Relaxed structures from a DFT study of Cl at the Σ27 (115)[1-10] symmetric tilt grain boundary in fcc Cu

They can include metastable forms and reference structures, such as a clean host or a free molecule. Learned potentials proposed many of the starting structures, and made any amorphous part.

A slab (ClCu216), relaxed in r2SCAN with the first 30 atoms held:
217
Lattice="7.5851 0 0 0 13.1378 0 0 0 37.52" pbc="T T F"
Cu 1.266 6.223 17.369
Cu 3.794 6.223 17.369
Cu 6.323 6.223 17.369
Cu 1.266 12.188 17.697
Cu 3.794 12.188 17.697
Cu 6.323 12.188 17.697
Cu 0.002 4.132 17.846
Cu 2.53 4.132 17.846
Cu 5.058 4.132 17.846
Cu 1.266 9.626 17.923
Cu 3.794 9.626 17.923
Cu 6.323 9.626 17.923
Cu 0.002 1.092 18.563
Cu 2.53 1.092 18.563
Cu 5.058 1.092 18.563
Cu 0.002 7.661 18.952
Cu 2.53 7.661 18.952
Cu 5.058 7.661 18.952
Cu 1.266 3.057 19.593
Cu 3.794 3.057 19.593
Cu 6.323 3.057 19.593
Cu 0.002 10.701 19.669
Cu 2.53 10.701 19.669
Cu 5.058 10.701 19.669
Cu 1.266 5.619 19.819
Cu 3.794 5.619 19.819
Cu 6.323 5.619 19.819
Cu 1.266 12.792 20.146
Cu 3.794 12.792 20.146
Cu 6.323 12.792 20.146
Cu 2.511 5.339 6.497
Cu 5.039 5.338 6.497
Cu 7.567 5.338 6.497
Cu 1.25 9.746 7.048
Cu 3.779 9.746 7.049
Cu 6.307 9.746 7.048
Cu 2.513 2.809 7.162
Cu 5.042 2.809 7.162
Cu 7.57 2.809 7.162
Cu 1.253 0.561 7.467
Cu 3.782 0.561 7.468
Cu 6.31 0.56 7.467
Cu 1.248 7.221 7.54
Cu 3.777 7.222 7.54
Cu 6.305 7.221 7.539
Cu 2.513 11.554 8.202
Cu 5.042 11.553 8.203
Cu 7.57 11.553 8.203
Cu 1.247 4.645 8.42
Cu 3.776 4.645 8.42
Cu 6.304 4.645 8.42
Cu 2.515 8.924 8.936
Cu 5.044 8.924 8.936
Cu 7.572 8.924 8.936
Cu 1.247 2.263 9.216
Cu 3.776 2.263 9.216
Cu 6.304 2.263 9.216
Cu 2.514 6.476 9.626
Cu 5.042 6.476 9.625
Cu 7.571 6.476 9.626
Cu 1.25 13.015 9.819
Cu 3.778 13.015 9.819
Cu 6.306 13.015 9.819
Cu 1.255 10.635 10.334
Cu 3.783 10.635 10.335
Cu 6.312 10.635 10.335
Cu 2.514 4.002 10.492
Cu 5.043 4.002 10.492
Cu 7.571 4.002 10.492
Cu 1.254 8.226 10.975
Cu 3.783 8.226 10.975
Cu 6.311 8.226 10.975
Cu 2.516 1.519 11.255
Cu 5.045 1.519 11.255
Cu 7.573 1.519 11.255
Cu 1.256 5.776 11.682
Cu 3.785 5.776 11.682
Cu 6.313 5.776 11.681
Cu 2.521 12.276 11.889
Cu 5.049 12.276 11.889
Cu 7.577 12.276 11.889
Cu 2.525 9.916 12.443
Cu 5.054 9.916 12.443
Cu 7.582 9.916 12.443
Cu 1.258 3.223 12.523
Cu 3.786 3.223 12.523
Cu 6.314 3.223 12.523
Cu 2.526 7.497 12.997
Cu 5.054 7.497 12.997
Cu 7.582 7.497 12.997
Cu 1.256 0.79 13.369
Cu 3.784 0.79 13.369
Cu 6.313 0.789 13.369
Cu 2.527 4.986 13.671
Cu 5.056 4.986 13.671
Cu 7.584 4.986 13.671
Cu 1.263 11.584 14.013
Cu 3.791 11.584 14.013
Cu 6.319 11.584 14.012
Cu 1.266 9.149 14.482
Cu 3.794 9.149 14.482
Cu 6.323 9.149 14.482
Cu 2.526 2.527 14.6
Cu 5.054 2.527 14.6
Cu 7.582 2.527 14.6
Cu 1.267 6.679 14.954
Cu 3.795 6.679 14.954
Cu 6.324 6.679 14.954
Cu 2.524 0.13 15.627
Cu 5.052 0.13 15.626
Cu 7.581 0.131 15.627
Cu 1.264 4.364 15.723
Cu 3.792 4.364 15.724
Cu 6.321 4.364 15.724
Cu 0.001 10.746 16.03
Cu 2.529 10.746 16.03
Cu 5.058 10.746 16.031
Cu 0.006 8.187 16.425
Cu 2.534 8.187 16.425
Cu 5.062 8.187 16.424
Cu 1.263 2.1 16.736
Cu 3.791 2.101 16.737
Cu 6.319 2.101 16.738
Cu 1.263 8.668 20.779
Cu 3.792 8.667 20.782
Cu 6.319 8.666 20.782
Cu 0.005 1.617 21.09
Cu 2.534 1.617 21.09
Cu 5.062 1.617 21.088
Cu 0 4.176 21.488
Cu 2.531 4.177 21.487
Cu 5.057 4.176 21.489
Cu 1.264 10.931 21.791
Cu 3.793 10.931 21.791
Cu 6.32 10.931 21.791
Cu 2.524 6.698 21.892
Cu 5.052 6.698 21.887
Cu 7.58 6.698 21.892
Cu 1.268 0.107 22.56
Cu 3.796 0.106 22.561
Cu 6.323 0.107 22.56
Cu 2.526 9.095 22.917
Cu 5.054 9.095 22.922
Cu 7.582 9.096 22.917
Cu 1.266 2.578 23.032
Cu 3.795 2.574 23.033
Cu 6.323 2.575 23.032
Cu 1.262 5.014 23.503
Cu 3.79 5.015 23.507
Cu 6.32 5.015 23.507
Cu 5.055 11.549 23.848
Cu 2.527 11.552 23.844
Cu 7.583 11.552 23.843
Cu 1.256 7.359 24.15
Cu 3.786 7.358 24.152
Cu 6.312 7.358 24.152
Cu 2.525 0.921 24.518
Cu 5.054 0.915 24.52
Cu 7.583 0.92 24.518
Cu 1.257 9.79 24.996
Cu 3.784 9.789 25.001
Cu 6.316 9.789 25.001
Cu 2.526 3.342 25.067
Cu 5.053 3.341 25.061
Cu 7.58 3.342 25.066
Cu 0 5.708 25.632
Cu 2.514 5.708 25.631
Cu 5.049 5.707 25.628
Cu 1.256 12.336 25.839
Cu 3.783 12.334 25.839
Cu 6.314 12.333 25.838
Cu 2.51 8.088 26.271
Cu 5.044 8.092 26.275
Cu 7.579 8.088 26.271
Cu 3.786 1.645 26.538
Cu 6.308 1.645 26.537
Cu 1.254 1.653 26.536
Cu 2.51 10.561 27.034
Cu 5.043 10.561 27.032
Cu 7.576 10.562 27.034
Cu 1.254 4.068 27.163
Cu 3.785 4.06 27.161
Cu 6.311 4.06 27.161
Cu 3.775 6.44 27.688
Cu 6.311 6.44 27.687
Cu 1.25 6.457 27.741
Cu 2.513 13.044 27.89
Cu 5.042 13.021 27.899
Cu 7.571 13.044 27.89
Cu 3.754 8.826 28.319
Cu 6.325 8.827 28.317
Cu 1.247 8.825 28.351
Cu 2.516 2.364 28.569
Cu 5.044 2.358 28.567
Cu 7.572 2.364 28.569
Cu 1.247 11.21 29.108
Cu 3.76 11.198 29.109
Cu 6.318 11.198 29.109
Cu 5.043 4.95 29.286
Cu 2.522 4.954 29.291
Cu 7.564 4.954 29.291
Cu 1.248 0.68 29.964
Cu 3.784 0.665 29.965
Cu 6.297 0.666 29.966
Cu 3.813 7.089 30.019
Cu 6.282 7.09 30.018
Cu 1.256 7.015 30.111
Cu 5.042 9.365 30.338
Cu 2.567 9.414 30.44
Cu 7.516 9.416 30.437
Cu 1.251 3.175 30.469
Cu 3.78 3.164 30.469
Cu 6.307 3.164 30.469
Cu 5.039 11.91 31.014
Cu 2.51 11.972 31.015
Cu 7.569 11.971 31.015
Cl 1.243 8.319 32.064
